Relaxed structures from a DFT study of a 5-layer stack of WSe2 in AbA CaC AbA CaC AcA stacking; sites lettered from the bottom, anions in capitals

They can include metastable forms, forms that only their symmetry keeps from distorting, and reference structures, such as a clean host or a free molecule. Many lattices were held, and may come from another functional.

A free-standing sheet (10 Se and 5 W atoms), relaxed in r2SCAN+rVV10:
15
Lattice="2.8606 -1.6516 0 2.8606 1.6516 0 0 0 44" pbc="T T F"
Se 0 0 7.113
W 1.907 0 8.781
Se 0 0 10.448
Se 3.814 0 13.727
W 0 0 15.395
Se 3.814 0 17.063
Se 0 0 20.335
W 1.907 0 22.002
Se 0 0 23.67
Se 3.814 0 26.942
W 0 0 28.61
Se 3.814 0 30.278
Se 0 0 33.544
W 3.814 0 35.212
Se 0 0 36.879

A free-standing sheet (10 Se and 5 W atoms), relaxed in rev-vdW-DF2:
15
Lattice="2.857 -1.6495 0 2.857 1.6495 0 0 0 44" pbc="T T F"
Se 0 0 7.19
W 1.905 0 8.877
Se 0 0 10.564
Se 3.809 0 13.751
W 0 0 15.439
Se 3.809 0 17.127
Se 0 0 20.314
W 1.905 0 22.002
Se 0 0 23.689
Se 3.809 0 26.876
W 0 0 28.564
Se 3.809 0 30.253
Se 0 0 33.43
W 3.809 0 35.119
Se 0 0 36.805

A free-standing sheet (10 Se and 5 W atoms), relaxed in optB86b-vdW:
15
Lattice="2.855 -1.6483 0 2.855 1.6483 0 0 0 44" pbc="T T F"
Se 0 0 7.163
W 1.903 0 8.85
Se 0 0 10.538
Se 3.807 0 13.738
W 0 0 15.426
Se 3.807 0 17.115
Se 0 0 20.314
W 1.903 0 22.002
Se 0 0 23.69
Se 3.807 0 26.889
W 0 0 28.578
Se 3.807 0 30.267
Se 0 0 33.455
W 3.807 0 35.144
Se 0 0 36.831

A free-standing sheet (10 Se and 5 W atoms), relaxed in LDA:
15
Lattice="2.8167 -1.6262 0 2.8167 1.6262 0 0 0 44" pbc="T T F"
Se 0 0 7.47
W 1.878 0 9.141
Se 0 0 10.813
Se 3.756 0 13.896
W 0 0 15.569
Se 3.756 0 17.242
Se 0 0 20.331
W 1.878 0 22.003
Se 0 0 23.676
Se 3.756 0 26.764
W 0 0 28.438
Se 3.756 0 30.111
Se 0 0 33.176
W 3.756 0 34.85
Se 0 0 36.52

A free-standing sheet (2 Se and 1 W atoms), relaxed in LDA:
3
Lattice="2.8167 -1.6262 0 2.8167 1.6262 0 0 0 44" pbc="T T F"
Se 0 0 20.329
W 1.878 0 22
Se 0 0 23.671
